Relaxed structures from a DFT study of Al substituting for Rh at the Σ3 (111)[1-10] symmetric tilt grain boundary in CsCl-type RhAl

They can include metastable forms and reference structures, such as a clean host or a free molecule. Learned potentials proposed many of the starting structures, and made any amorphous part.

A periodic cell (57 Al and 55 Rh atoms), relaxed in r2SCAN with the first 20 atoms held:
112
Lattice="8.4246 0 0 4.2123 7.2959 0 0 0 24.8671" pbc="T T T"
Rh 2.106 1.216 0
Rh 6.318 1.216 0
Rh 4.212 4.864 0
Rh 8.425 4.864 0
Al 0 0 1.223
Al 4.212 0 1.223
Al 2.106 3.648 1.223
Al 6.318 3.648 1.223
Rh 4.212 2.432 1.934
Rh 8.425 2.432 1.934
Rh 6.318 6.08 1.934
Rh 10.531 6.08 1.934
Rh 4.212 2.432 22.933
Rh 8.425 2.432 22.933
Rh 6.318 6.08 22.933
Rh 10.531 6.08 22.933
Al 0 0 23.644
Al 4.212 0 23.644
Al 2.106 3.648 23.644
Al 6.318 3.648 23.644
Al 2.106 1.216 2.713
Al 6.318 1.217 2.706
Al 4.214 4.862 2.706
Al 8.423 4.863 2.706
Rh 2.106 3.646 3.67
Rh 6.319 3.646 3.668
Rh 4.213 7.295 3.67
Rh 8.424 7.295 3.67
Al 4.211 2.429 4.477
Al 8.426 2.43 4.477
Al 6.319 6.079 4.477
Al 10.531 6.078 4.463
Rh 6.319 1.224 5.34
Rh 4.221 4.856 5.341
Rh 8.416 4.857 5.341
Rh 2.106 1.214 5.356
Al 2.106 3.644 6.2
Al 6.319 3.645 6.212
Al 4.213 7.292 6.2
Al 8.424 7.293 6.2
Rh 10.531 6.076 7.011
Rh 4.206 2.424 7.067
Rh 8.431 2.424 7.067
Rh 6.319 6.083 7.067
Al 6.319 1.218 7.926
Al 4.218 4.856 7.926
Al 8.419 4.856 7.927
Al 2.106 1.211 8.015
Rh 6.319 3.643 8.74
Rh 10.531 3.655 8.722
Rh 8.435 7.284 8.723
Rh 12.626 7.284 8.724
Al 10.531 6.074 9.632
Al 4.139 2.384 9.72
Al 8.499 2.384 9.721
Al 6.319 6.157 9.719
Rh 6.319 1.228 10.466
Rh 4.229 4.848 10.467
Rh 8.408 4.848 10.468
Al 6.318 3.64 11.182
Al 10.531 3.746 11.158
Al 8.515 7.238 11.158
Al 12.546 7.237 11.158
Al 2.106 1.21 12.005
Rh 4.22 2.43 12.437
Rh 8.417 2.431 12.437
Rh 6.319 6.066 12.436
Rh 10.53 6.074 12.43
Al 10.531 3.661 13.645
Al 8.442 7.279 13.645
Al 12.62 7.279 13.645
Al 6.319 3.641 13.677
Rh 2.106 1.209 14.443
Rh 6.319 1.215 14.379
Rh 4.217 4.855 14.379
Rh 8.42 4.855 14.38
Al 4.222 2.431 15.179
Al 8.415 2.431 15.179
Al 6.319 6.063 15.178
Al 10.531 6.073 15.164
Rh 2.106 3.638 16.117
Rh 6.319 3.642 16.131
Rh 4.216 7.292 16.117
Rh 8.422 7.292 16.116
Al 6.319 1.206 16.927
Al 4.208 4.861 16.927
Al 8.429 4.861 16.928
Al 2.106 1.21 16.983
Rh 4.216 2.429 17.807
Rh 8.421 2.429 17.807
Rh 6.319 6.071 17.807
Rh 10.531 6.075 17.803
Al 2.106 3.647 18.66
Al 6.319 3.644 18.669
Al 4.21 7.291 18.66
Al 8.427 7.291 18.66
Rh 2.106 1.214 19.526
Rh 6.319 1.213 19.516
Rh 4.212 4.862 19.516
Rh 8.425 4.862 19.516
Al 4.214 2.431 20.398
Al 8.423 2.431 20.398
Al 6.319 6.077 20.398
Al 10.531 6.078 20.396
Rh 2.106 3.647 21.194
Rh 6.318 3.647 21.196
Rh 4.212 7.294 21.194
Rh 8.425 7.294 21.194
Al 2.106 1.216 22.168
Al 6.319 1.215 22.162
Al 4.212 4.864 22.162
Al 8.425 4.864 22.162

A periodic cell (57 Al and 55 Rh atoms), relaxed in r2SCAN with the first 20 atoms held:
112
Lattice="8.4246 0 0 4.2123 7.2959 0 0 0 24.8671" pbc="T T T"
Rh 2.106 1.216 0
Rh 6.318 1.216 0
Rh 4.212 4.864 0
Rh 8.425 4.864 0
Al 0 0 1.223
Al 4.212 0 1.223
Al 2.106 3.648 1.223
Al 6.318 3.648 1.223
Rh 4.212 2.432 1.934
Rh 8.425 2.432 1.934
Rh 6.318 6.08 1.934
Rh 10.531 6.08 1.934
Rh 4.212 2.432 22.933
Rh 8.425 2.432 22.933
Rh 6.318 6.08 22.933
Rh 10.531 6.08 22.933
Al 0 0 23.644
Al 4.212 0 23.644
Al 2.106 3.648 23.644
Al 6.318 3.648 23.644
Al 2.106 1.215 2.707
Al 6.318 1.215 2.707
Al 4.212 4.864 2.707
Al 8.424 4.863 2.702
Rh 2.106 3.647 3.674
Rh 6.318 3.647 3.674
Rh 4.211 7.295 3.676
Rh 8.424 7.295 3.674
Al 4.211 2.43 4.466
Al 8.424 2.428 4.474
Al 6.316 6.079 4.474
Al 10.531 6.079 4.474
Rh 8.423 4.862 5.346
Rh 2.104 1.214 5.357
Rh 6.318 1.214 5.357
Rh 4.211 4.862 5.357
Al 6.318 3.646 6.207
Al 10.529 3.646 6.207
Al 4.211 7.293 6.213
Al 8.423 7.292 6.207
Rh 4.211 2.429 7.05
Rh 8.423 2.428 7.074
Rh 6.316 6.077 7.074
Rh 10.53 6.077 7.074
Al 8.423 4.86 7.905
Al 2.103 1.211 7.958
Al 6.318 1.211 7.958
Al 4.21 4.863 7.958
Rh 4.21 0.007 8.748
Rh 2.113 3.639 8.748
Rh 6.308 3.639 8.748
Rh 4.21 7.292 8.763
Al 4.21 2.428 9.619
Al 8.422 2.394 9.707
Al 6.286 6.092 9.707
Al 10.559 6.093 9.707
Rh 8.422 4.861 10.396
Rh 2.162 1.245 10.557
Rh 6.257 1.245 10.558
Rh 4.21 4.79 10.561
Al 6.422 3.704 11.186
Al 10.422 3.704 11.186
Al 8.422 7.172 11.185
Al 4.21 7.293 11.204
Al 4.21 2.435 12.433
Rh 8.423 2.464 12.433
Rh 6.348 6.06 12.434
Rh 10.498 6.06 12.433
Al 6.424 3.704 13.681
Al 10.424 3.705 13.681
Al 8.424 7.172 13.681
Al 4.212 7.293 13.663
Rh 2.165 1.246 14.308
Rh 6.259 1.245 14.31
Rh 4.212 4.791 14.306
Rh 8.424 4.861 14.47
Al 4.212 2.428 15.248
Al 8.424 2.394 15.159
Al 6.288 6.093 15.16
Al 10.56 6.093 15.16
Rh 4.212 0.007 16.119
Rh 2.114 3.64 16.118
Rh 6.309 3.64 16.119
Rh 4.212 7.293 16.104
Al 2.104 1.212 16.909
Al 6.319 1.212 16.909
Al 4.212 4.863 16.908
Al 8.424 4.861 16.962
Rh 4.212 2.429 17.817
Rh 8.424 2.428 17.793
Rh 6.317 6.078 17.793
Rh 10.531 6.078 17.793
Al 2.105 3.646 18.66
Al 6.319 3.646 18.66
Al 4.212 7.293 18.654
Al 8.424 7.293 18.66
Rh 2.105 1.215 19.51
Rh 6.319 1.214 19.51
Rh 4.212 4.863 19.51
Rh 8.424 4.862 19.521
Al 4.212 2.431 20.401
Al 8.424 2.428 20.393
Al 6.316 6.08 20.393
Al 10.532 6.08 20.393
Rh 2.106 3.647 21.193
Rh 6.318 3.647 21.193
Rh 4.212 7.295 21.191
Rh 8.424 7.295 21.193
Al 2.106 1.215 22.16
Al 6.319 1.215 22.16
Al 4.212 4.864 22.16
Al 8.425 4.864 22.165

A periodic cell (56 Al and 56 Rh atoms), relaxed in r2SCAN with the first 20 atoms held:
112
Lattice="8.4246 0 0 4.2123 7.2959 0 0 0 24.8671" pbc="T T T"
Rh 2.106 1.216 0
Rh 6.318 1.216 0
Rh 4.212 4.864 0
Rh 8.425 4.864 0
Al 0 0 1.223
Al 4.212 0 1.223
Al 2.106 3.648 1.223
Al 6.318 3.648 1.223
Rh 4.212 2.432 1.934
Rh 8.425 2.432 1.934
Rh 6.318 6.08 1.934
Rh 10.531 6.08 1.934
Rh 4.212 2.432 22.933
Rh 8.425 2.432 22.933
Rh 6.318 6.08 22.933
Rh 10.531 6.08 22.933
Al 0 0 23.644
Al 4.212 0 23.644
Al 2.106 3.648 23.644
Al 6.318 3.648 23.644
Al 2.106 1.216 2.71
Al 6.318 1.216 2.71
Al 4.212 4.864 2.71
Al 8.424 4.864 2.71
Rh 2.106 3.647 3.678
Rh 6.319 3.647 3.678
Rh 4.212 7.295 3.678
Rh 8.425 7.295 3.678
Al 4.212 2.43 4.479
Al 8.425 2.43 4.479
Al 6.318 6.078 4.479
Al 10.531 6.078 4.479
Rh 2.106 1.214 5.36
Rh 6.318 1.214 5.36
Rh 4.212 4.862 5.36
Rh 8.425 4.862 5.36
Al 2.106 3.645 6.217
Al 6.318 3.645 6.217
Al 4.212 7.293 6.217
Al 8.425 7.293 6.217
Rh 4.212 2.427 7.075
Rh 8.425 2.427 7.075
Rh 6.319 6.075 7.075
Rh 10.531 6.075 7.075
Al 2.106 1.211 7.955
Al 6.319 1.211 7.955
Al 4.212 4.859 7.955
Al 8.425 4.859 7.955
Rh 2.106 3.642 8.757
Rh 6.318 3.642 8.756
Rh 4.212 7.29 8.757
Rh 8.425 7.29 8.757
Al 4.213 2.426 9.724
Al 8.425 2.426 9.724
Al 6.319 6.073 9.724
Al 10.531 6.074 9.724
Rh 2.106 1.209 10.501
Rh 6.319 1.209 10.501
Rh 4.212 4.857 10.501
Rh 8.425 4.857 10.501
Al 2.106 3.641 11.211
Al 6.318 3.641 11.211
Al 4.212 7.289 11.211
Al 8.424 7.289 11.211
Rh 4.212 2.43 12.434
Rh 8.424 2.43 12.434
Rh 6.318 6.078 12.434
Rh 10.53 6.077 12.434
Al 2.106 3.641 13.656
Al 6.318 3.641 13.656
Al 4.212 7.289 13.656
Al 8.425 7.289 13.656
Rh 2.106 1.209 14.366
Rh 6.318 1.209 14.366
Rh 4.212 4.857 14.366
Rh 8.424 4.857 14.366
Al 4.212 2.425 15.143
Al 8.424 2.425 15.143
Al 6.318 6.074 15.143
Al 10.53 6.074 15.143
Rh 2.106 3.642 16.11
Rh 6.318 3.642 16.11
Rh 4.212 7.29 16.11
Rh 8.424 7.29 16.11
Al 2.106 1.211 16.912
Al 6.318 1.211 16.912
Al 4.212 4.859 16.912
Al 8.424 4.859 16.912
Rh 4.212 2.427 17.792
Rh 8.424 2.427 17.792
Rh 6.318 6.075 17.792
Rh 10.53 6.075 17.792
Al 2.106 3.645 18.65
Al 6.318 3.645 18.65
Al 4.212 7.293 18.65
Al 8.424 7.293 18.65
Rh 2.106 1.214 19.507
Rh 6.318 1.214 19.507
Rh 4.212 4.862 19.507
Rh 8.424 4.862 19.507
Al 4.212 2.43 20.388
Al 8.425 2.43 20.388
Al 6.318 6.078 20.388
Al 10.531 6.078 20.388
Rh 2.106 3.647 21.189
Rh 6.318 3.647 21.189
Rh 4.212 7.295 21.189
Rh 8.424 7.295 21.189
Al 2.106 1.216 22.157
Al 6.319 1.216 22.157
Al 4.212 4.864 22.157
Al 8.425 4.864 22.157

A slab (57 Al and 55 Rh atoms), relaxed in r2SCAN with the first 20 atoms held:
112
Lattice="8.4246 0 0 4.2123 7.2959 0 0 0 36.31" pbc="T T F"
Rh 4.208 2.438 16.63
Rh 8.42 2.438 16.63
Rh 6.314 6.086 16.63
Rh 10.526 6.086 16.63
Al 4.208 0.006 17.323
Al 8.421 0.006 17.323
Al 6.314 3.654 17.323
Al 10.527 3.654 17.323
Rh 2.102 1.222 18.542
Rh 6.314 1.222 18.542
Rh 4.208 4.87 18.542
Rh 8.42 4.87 18.542
Al 4.208 0.006 19.759
Al 8.421 0.006 19.759
Al 6.314 3.654 19.759
Al 10.527 3.654 19.759
Rh 4.208 2.438 20.448
Rh 8.42 2.438 20.448
Rh 6.314 6.086 20.448
Rh 10.526 6.086 20.448
Al 4.208 4.871 6.114
Rh 8.42 2.437 6.484
Rh 4.208 2.492 6.478
Rh 6.27 6.056 6.479
Rh 10.57 6.056 6.479
Al 4.208 0.005 7.213
Al 8.42 0.074 7.172
Al 6.375 3.616 7.177
Al 10.466 3.617 7.177
Rh 2.129 1.203 8.069
Rh 6.287 1.203 8.069
Rh 8.42 4.9 8.072
Al 8.42 2.436 8.895
Al 4.208 2.514 8.881
Al 6.244 6.043 8.88
Al 10.596 6.044 8.88
Rh 4.208 0.005 9.803
Rh 8.42 0.019 9.806
Rh 6.326 3.644 9.807
Rh 10.514 3.644 9.807
Al 4.208 4.868 10.532
Al 2.106 1.217 10.594
Al 6.31 1.217 10.594
Al 8.42 4.873 10.594
Rh 4.208 2.447 11.488
Rh 8.42 2.437 11.535
Rh 6.305 6.079 11.487
Rh 10.535 6.079 11.487
Al 4.208 0.004 12.316
Al 8.42 0.007 12.325
Al 6.316 3.651 12.326
Al 10.525 3.651 12.326
Rh 2.111 1.215 13.202
Rh 6.305 1.215 13.202
Rh 4.208 4.869 13.194
Rh 8.42 4.88 13.202
Al 4.208 2.438 14.071
Al 8.42 2.437 14.079
Al 6.313 6.084 14.071
Al 10.527 6.084 14.071
Rh 4.208 0.005 14.88
Rh 8.42 0.006 14.877
Rh 6.314 3.653 14.877
Rh 10.526 3.653 14.877
Al 2.103 1.221 15.835
Al 6.313 1.221 15.835
Al 4.208 4.87 15.831
Al 8.42 4.871 15.835
Al 2.102 1.222 21.247
Al 6.314 1.222 21.247
Al 4.208 4.87 21.247
Al 8.42 4.87 21.247
Rh 4.208 0.006 22.202
Rh 8.42 0.006 22.202
Rh 6.314 3.654 22.202
Rh 10.526 3.654 22.202
Al 4.208 2.438 23.013
Al 8.42 2.438 23.013
Al 6.314 6.086 23.013
Al 10.526 6.086 23.013
Rh 2.102 1.222 23.878
Rh 6.314 1.222 23.878
Rh 4.208 4.87 23.878
Rh 8.42 4.87 23.878
Al 4.208 0.006 24.754
Al 8.42 0.006 24.754
Al 6.314 3.654 24.754
Al 10.526 3.654 24.754
Rh 4.208 2.438 25.588
Rh 8.42 2.438 25.588
Rh 6.314 6.086 25.588
Rh 10.526 6.086 25.588
Al 2.102 1.222 26.476
Al 6.314 1.222 26.476
Al 4.208 4.87 26.476
Al 8.42 4.87 26.476
Rh 4.208 0.007 27.26
Rh 8.42 0.007 27.26
Rh 6.314 3.655 27.26
Rh 10.526 3.655 27.26
Al 4.208 2.439 28.317
Al 8.42 2.439 28.317
Al 6.314 6.087 28.317
Al 10.526 6.087 28.317
Rh 2.101 1.224 28.961
Rh 6.314 1.224 28.961
Rh 4.208 4.872 28.961
Rh 8.42 4.872 28.961
Al 4.208 0.006 29.819
Al 8.42 0.007 29.819
Al 6.314 3.655 29.819
Al 10.526 3.655 29.819

A slab (57 Al and 55 Rh atoms), relaxed in r2SCAN with the first 20 atoms held:
112
Lattice="8.4246 0 0 4.2123 7.2959 0 0 0 36.31" pbc="T T F"
Rh 4.208 2.438 16.63
Rh 8.42 2.438 16.63
Rh 6.314 6.086 16.63
Rh 10.526 6.086 16.63
Al 4.208 0.006 17.323
Al 8.421 0.006 17.323
Al 6.314 3.654 17.323
Al 10.527 3.654 17.323
Rh 2.102 1.222 18.542
Rh 6.314 1.222 18.542
Rh 4.208 4.87 18.542
Rh 8.42 4.87 18.542
Al 4.208 0.006 19.759
Al 8.421 0.006 19.759
Al 6.314 3.654 19.759
Al 10.527 3.654 19.759
Rh 4.208 2.438 20.448
Rh 8.42 2.438 20.448
Rh 6.314 6.086 20.448
Rh 10.526 6.086 20.448
Rh 8.419 2.402 6.484
Rh 6.286 6.098 6.484
Rh 10.553 6.097 6.484
Al 4.207 2.433 6.558
Al 8.419 0.001 7.109
Al 6.455 3.731 7.147
Al 10.384 3.731 7.147
Al 8.419 7.134 7.146
Rh 2.231 1.293 7.99
Rh 6.183 1.293 7.99
Rh 4.207 4.714 7.987
Rh 8.419 4.865 8.132
Al 8.419 2.406 8.866
Al 6.29 6.094 8.866
Al 10.549 6.094 8.866
Al 4.207 2.433 9.102
Rh 8.419 0.002 9.747
Rh 4.207 0 9.795
Rh 6.315 3.651 9.796
Rh 10.524 3.651 9.796
Al 2.098 1.216 10.573
Al 6.317 1.216 10.573
Al 4.207 4.87 10.572
Al 8.42 4.866 10.617
Rh 8.42 2.427 11.482
Rh 6.307 6.087 11.482
Rh 10.533 6.087 11.482
Rh 4.207 2.436 11.555
Al 8.42 0.003 12.314
Al 6.318 3.654 12.323
Al 10.521 3.654 12.323
Al 8.42 7.294 12.323
Rh 2.098 1.217 13.195
Rh 6.317 1.217 13.195
Rh 4.207 4.873 13.195
Rh 8.42 4.869 13.199
Al 4.208 2.436 14.102
Al 8.42 2.432 14.073
Al 6.31 6.086 14.073
Al 10.529 6.086 14.073
Rh 4.208 0.002 14.874
Rh 8.42 0.005 14.875
Rh 6.316 3.654 14.875
Rh 10.524 3.654 14.875
Al 2.1 1.221 15.836
Al 6.316 1.22 15.836
Al 4.208 4.871 15.836
Al 8.42 4.869 15.843
Al 2.102 1.222 21.248
Al 6.314 1.222 21.248
Al 4.208 4.87 21.248
Al 8.42 4.87 21.248
Rh 4.208 0.005 22.202
Rh 8.42 0.005 22.202
Rh 6.314 3.653 22.202
Rh 10.526 3.653 22.202
Al 4.208 2.437 23.013
Al 8.42 2.437 23.013
Al 6.314 6.085 23.013
Al 10.526 6.085 23.013
Rh 2.102 1.221 23.877
Rh 6.314 1.221 23.877
Rh 4.208 4.87 23.877
Rh 8.42 4.869 23.877
Al 4.208 0.006 24.754
Al 8.42 0.006 24.754
Al 6.314 3.654 24.754
Al 10.526 3.654 24.754
Rh 4.208 2.438 25.588
Rh 8.42 2.438 25.588
Rh 6.314 6.085 25.588
Rh 10.526 6.085 25.588
Al 2.102 1.222 26.476
Al 6.314 1.222 26.476
Al 4.208 4.87 26.476
Al 8.42 4.87 26.476
Rh 4.208 0.007 27.26
Rh 8.42 0.006 27.26
Rh 6.314 3.654 27.26
Rh 10.526 3.654 27.26
Al 4.208 2.438 28.317
Al 8.42 2.438 28.317
Al 6.314 6.086 28.317
Al 10.526 6.086 28.317
Rh 2.102 1.223 28.96
Rh 6.314 1.223 28.96
Rh 4.208 4.871 28.96
Rh 8.42 4.871 28.96
Al 4.208 0.006 29.819
Al 8.42 0.006 29.819
Al 6.314 3.654 29.819
Al 10.526 3.654 29.819

A slab (56 Al and 56 Rh atoms), relaxed in r2SCAN with the first 20 atoms held:
112
Lattice="8.4246 0 0 4.2123 7.2959 0 0 0 36.31" pbc="T T F"
Rh 4.208 2.438 16.63
Rh 8.42 2.438 16.63
Rh 6.314 6.086 16.63
Rh 10.526 6.086 16.63
Al 4.208 0.006 17.323
Al 8.421 0.006 17.323
Al 6.314 3.654 17.323
Al 10.527 3.654 17.323
Rh 2.102 1.222 18.542
Rh 6.314 1.222 18.542
Rh 4.208 4.87 18.542
Rh 8.42 4.87 18.542
Al 4.208 0.006 19.759
Al 8.421 0.006 19.759
Al 6.314 3.654 19.759
Al 10.527 3.654 19.759
Rh 4.208 2.438 20.448
Rh 8.42 2.438 20.448
Rh 6.314 6.086 20.448
Rh 10.526 6.086 20.448
Rh 4.208 2.437 6.5
Rh 8.421 2.437 6.502
Rh 6.314 6.085 6.5
Rh 10.527 6.085 6.5
Al 4.208 0.006 7.134
Al 8.42 0.006 7.135
Al 6.314 3.654 7.135
Al 10.527 3.654 7.135
Rh 2.101 1.222 8.092
Rh 6.315 1.222 8.092
Rh 4.208 4.87 8.092
Rh 8.42 4.869 8.092
Al 4.208 2.438 8.888
Al 8.42 2.438 8.889
Al 6.315 6.086 8.888
Al 10.526 6.086 8.888
Rh 4.208 0.006 9.8
Rh 8.42 0.005 9.8
Rh 6.313 3.654 9.8
Rh 10.527 3.654 9.799
Al 2.102 1.221 10.591
Al 6.314 1.221 10.591
Al 4.208 4.869 10.591
Al 8.42 4.869 10.591
Rh 4.208 2.438 11.5
Rh 8.42 2.438 11.5
Rh 6.314 6.086 11.5
Rh 10.526 6.086 11.5
Al 4.208 0.005 12.32
Al 8.42 0.005 12.32
Al 6.314 3.653 12.32
Al 10.526 3.653 12.32
Rh 2.102 1.222 13.199
Rh 6.314 1.222 13.199
Rh 4.208 4.87 13.199
Rh 8.42 4.87 13.199
Al 4.208 2.437 14.073
Al 8.42 2.437 14.074
Al 6.314 6.085 14.073
Al 10.526 6.085 14.073
Rh 4.208 0.005 14.877
Rh 8.42 0.005 14.877
Rh 6.314 3.653 14.877
Rh 10.526 3.653 14.877
Al 2.102 1.222 15.833
Al 6.314 1.222 15.833
Al 4.208 4.87 15.834
Al 8.42 4.87 15.833
Al 2.102 1.222 21.247
Al 6.314 1.222 21.247
Al 4.208 4.87 21.247
Al 8.42 4.87 21.247
Rh 4.208 0.005 22.202
Rh 8.42 0.005 22.202
Rh 6.314 3.653 22.202
Rh 10.526 3.653 22.202
Al 4.208 2.437 23.013
Al 8.42 2.437 23.013
Al 6.314 6.085 23.013
Al 10.526 6.085 23.013
Rh 2.102 1.221 23.878
Rh 6.314 1.221 23.878
Rh 4.208 4.869 23.878
Rh 8.42 4.869 23.878
Al 4.208 0.006 24.753
Al 8.42 0.006 24.753
Al 6.314 3.654 24.753
Al 10.526 3.654 24.753
Rh 4.208 2.438 25.588
Rh 8.42 2.438 25.588
Rh 6.314 6.086 25.588
Rh 10.526 6.086 25.588
Al 2.102 1.222 26.476
Al 6.314 1.222 26.476
Al 4.208 4.87 26.476
Al 8.42 4.87 26.476
Rh 4.208 0.007 27.26
Rh 8.42 0.007 27.26
Rh 6.314 3.655 27.26
Rh 10.526 3.655 27.26
Al 4.208 2.439 28.317
Al 8.42 2.439 28.317
Al 6.314 6.087 28.317
Al 10.526 6.087 28.317
Rh 2.102 1.223 28.96
Rh 6.314 1.223 28.96
Rh 4.208 4.871 28.96
Rh 8.42 4.871 28.96
Al 4.208 0.006 29.819
Al 8.42 0.006 29.819
Al 6.314 3.654 29.819
Al 10.526 3.654 29.819
